Relaxed structures: Rh(001) on Li2SiO3(100) (lithium metasilicate structure)

The metal film is strained to fit the substrate, and the learned potential PET-MAD placed it. DFT then relaxed the substrate's upper half and the film's two nearest planes, with the rest of the film rigid.

The interface (24 Li, 36 O, 40 Rh and 12 Si atoms), relaxed in r2SCAN+rVV10:
112
Lattice="-5.3394 0 0 0 -13.9513 0 0 0 26.5561" pbc="T T F"
Li -4.538 -11.646 5.5
Li -0.801 -9.321 5.5
Li -4.538 -6.996 5.5
Li -0.801 -4.671 5.5
Li -4.538 -2.345 5.5
Li -0.801 -0.02 5.5
O -4.352 -13.513 5.651
O -0.987 -11.188 5.651
O -4.352 -8.863 5.651
O -0.987 -6.537 5.651
O -4.352 -4.212 5.651
O -0.987 -1.887 5.651
Si -3.597 -13.919 6.988
O -2.046 -13.251 6.983
Si -1.743 -11.593 6.988
O -3.294 -10.925 6.983
Si -3.597 -9.268 6.988
O -2.046 -8.6 6.983
Si -1.743 -6.943 6.988
O -3.294 -6.275 6.983
Si -3.597 -4.618 6.988
O -2.046 -3.95 6.983
Si -1.743 -2.292 6.988
O -3.294 -1.625 6.983
O -4.328 -13.541 8.359
O -1.012 -11.215 8.359
O -4.328 -8.89 8.359
O -1.012 -6.565 8.359
O -4.328 -4.24 8.359
O -1.012 -1.914 8.359
Li -0.838 -13.946 8.622
Li -4.501 -11.621 8.622
Li -0.838 -9.295 8.622
Li -4.501 -6.97 8.622
Li -0.838 -4.645 8.622
Li -4.501 -2.32 8.622
Li -1.817 -11.676 10.036
Li -3.505 -9.368 9.999
Li -1.849 -6.983 10.005
Li -3.484 -4.59 10.04
Li -3.517 -13.923 10.077
Li -1.834 -2.248 10.075
O -3.664 -11.278 10.311
O -1.696 -8.885 10.262
O -3.668 -6.501 10.304
O -1.621 -13.6 10.384
O -1.617 -4.191 10.352
O -3.736 -1.924 10.388
O -4.72 -8.637 11.515
O -0.642 -10.951 11.575
Si -0.923 -9.301 11.593
Si -4.424 -7.001 11.613
O -0.61 -6.301 11.643
Si -4.423 -11.573 11.687
Si -0.901 -4.652 11.7
Si -0.892 -13.89 11.78
O -4.682 -13.238 11.762
O -4.717 -3.952 11.796
Si -4.44 -2.292 11.775
O -0.633 -1.604 11.85
O -3.719 -11.021 13.001
O -1.626 -8.916 12.961
O -3.665 -6.746 12.997
O -1.713 -4.347 13.044
O -1.661 -13.341 13.074
Li -3.472 -9.108 13.126
Li -1.811 -7.012 13.13
O -3.623 -1.855 13.08
Li -3.425 -13.931 13.243
Li -1.909 -11.429 13.179
Li -3.506 -4.846 13.188
Li -1.874 -2.473 13.244
Rh -1.33 -12.972 15.321
Rh -3.996 -7.322 15.346
Rh -1.346 -4.561 15.318
Rh -3.988 -1.803 15.314
Rh -4.015 -10.155 15.419
Rh -1.317 -10.138 15.44
Rh -4.024 -12.946 15.516
Rh -1.304 -7.32 15.541
Rh -1.301 -1.757 15.548
Rh -4.029 -4.541 15.564
Rh -2.659 -11.538 17.229
Rh -0.036 -11.54 17.24
Rh -5.289 -8.743 17.235
Rh -2.671 -8.746 17.225
Rh -2.663 -5.939 17.248
Rh -2.659 -3.15 17.247
Rh -2.669 -0.37 17.246
Rh -0.011 -5.933 17.262
Rh -5.338 -3.144 17.261
Rh -5.315 -0.368 17.26
Rh -3.999 -12.923 19.108
Rh -1.329 -12.923 19.108
Rh -3.999 -10.133 19.108
Rh -1.329 -10.133 19.108
Rh -3.999 -7.342 19.108
Rh -1.329 -7.342 19.108
Rh -3.999 -4.552 19.108
Rh -1.329 -4.552 19.108
Rh -3.999 -1.762 19.108
Rh -1.329 -1.762 19.108
Rh -5.334 -11.528 21.002
Rh -2.664 -11.528 21.002
Rh -5.334 -8.738 21.002
Rh -2.664 -8.738 21.002
Rh -5.334 -5.947 21.002
Rh -2.664 -5.947 21.002
Rh -5.334 -3.157 21.002
Rh -2.664 -3.157 21.002
Rh -5.334 -0.367 21.002
Rh -2.664 -0.367 21.002

The substrate's slab alone (24 Li, 36 O and 12 Si atoms), relaxed in r2SCAN+rVV10:
72
Lattice="-5.3394 0 0 0 -13.9513 0 0 0 26.5561" pbc="T T F"
Li -4.538 -11.646 5.5
Li -0.801 -9.321 5.5
Li -4.538 -6.996 5.5
Li -0.801 -4.671 5.5
Li -4.538 -2.345 5.5
Li -0.801 -0.02 5.5
O -4.352 -13.513 5.651
O -0.987 -11.188 5.651
O -4.352 -8.863 5.651
O -0.987 -6.537 5.651
O -4.352 -4.212 5.651
O -0.987 -1.887 5.651
Si -3.597 -13.919 6.988
O -2.046 -13.251 6.983
Si -1.743 -11.593 6.988
O -3.294 -10.925 6.983
Si -3.597 -9.268 6.988
O -2.046 -8.6 6.983
Si -1.743 -6.943 6.988
O -3.294 -6.275 6.983
Si -3.597 -4.618 6.988
O -2.046 -3.95 6.983
Si -1.743 -2.292 6.988
O -3.294 -1.625 6.983
O -4.328 -13.541 8.359
O -1.012 -11.215 8.359
O -4.328 -8.89 8.359
O -1.012 -6.565 8.359
O -4.328 -4.24 8.359
O -1.012 -1.914 8.359
Li -0.838 -13.946 8.622
Li -4.501 -11.621 8.622
Li -0.838 -9.295 8.622
Li -4.501 -6.97 8.622
Li -0.838 -4.645 8.622
Li -4.501 -2.32 8.622
Li -3.503 -13.942 10.038
Li -1.835 -11.617 10.038
Li -3.503 -9.291 10.038
Li -1.835 -6.966 10.038
Li -3.503 -4.641 10.038
Li -1.835 -2.316 10.038
O -1.641 -13.542 10.306
O -3.697 -11.217 10.306
O -1.641 -8.892 10.306
O -3.697 -6.566 10.306
O -1.641 -4.241 10.306
O -3.697 -1.916 10.306
Si -0.923 -13.919 11.683
O -4.712 -13.252 11.694
Si -4.416 -11.594 11.683
O -0.627 -10.926 11.693
Si -0.923 -9.268 11.683
O -4.712 -8.601 11.694
Si -4.416 -6.943 11.683
O -0.627 -6.276 11.693
Si -0.923 -4.618 11.683
O -4.712 -3.951 11.694
Si -4.416 -2.293 11.683
O -0.627 -1.626 11.693
O -1.684 -13.51 13.016
O -3.656 -11.185 13.017
O -1.684 -8.86 13.016
O -3.656 -6.534 13.017
O -1.684 -4.209 13.016
O -3.656 -1.884 13.017
Li -1.869 -11.644 13.169
Li -3.47 -9.319 13.17
Li -1.869 -6.993 13.169
Li -3.47 -4.668 13.17
Li -1.869 -2.343 13.169
Li -3.47 -0.018 13.17

The strained film alone (40 Rh atoms), relaxed in r2SCAN+rVV10:
40
Lattice="-5.3394 0 0 0 -13.9513 0 0 0 26.5561" pbc="T T F"
Rh -2.93 -12.875 15.542
Rh -0.26 -12.875 15.542
Rh -2.93 -10.084 15.542
Rh -0.26 -10.084 15.542
Rh -2.93 -7.294 15.542
Rh -0.26 -7.294 15.542
Rh -2.93 -4.504 15.542
Rh -0.26 -4.504 15.542
Rh -2.93 -1.714 15.542
Rh -0.26 -1.714 15.542
Rh -4.269 -11.477 17.323
Rh -1.6 -11.477 17.323
Rh -4.269 -8.687 17.323
Rh -1.6 -8.687 17.323
Rh -4.269 -5.897 17.323
Rh -1.6 -5.897 17.323
Rh -4.269 -3.107 17.323
Rh -1.6 -3.107 17.323
Rh -4.269 -0.316 17.323
Rh -1.6 -0.316 17.323
Rh -2.935 -12.873 19.181
Rh -0.265 -12.873 19.181
Rh -2.935 -10.082 19.181
Rh -0.265 -10.082 19.181
Rh -2.935 -7.292 19.181
Rh -0.265 -7.292 19.181
Rh -2.935 -4.502 19.181
Rh -0.265 -4.502 19.181
Rh -2.935 -1.712 19.181
Rh -0.265 -1.712 19.181
Rh -4.27 -11.478 21.075
Rh -1.6 -11.478 21.075
Rh -4.27 -8.687 21.075
Rh -1.6 -8.687 21.075
Rh -4.27 -5.897 21.075
Rh -1.6 -5.897 21.075
Rh -4.27 -3.107 21.075
Rh -1.6 -3.107 21.075
Rh -4.27 -0.317 21.075
Rh -1.6 -0.317 21.075
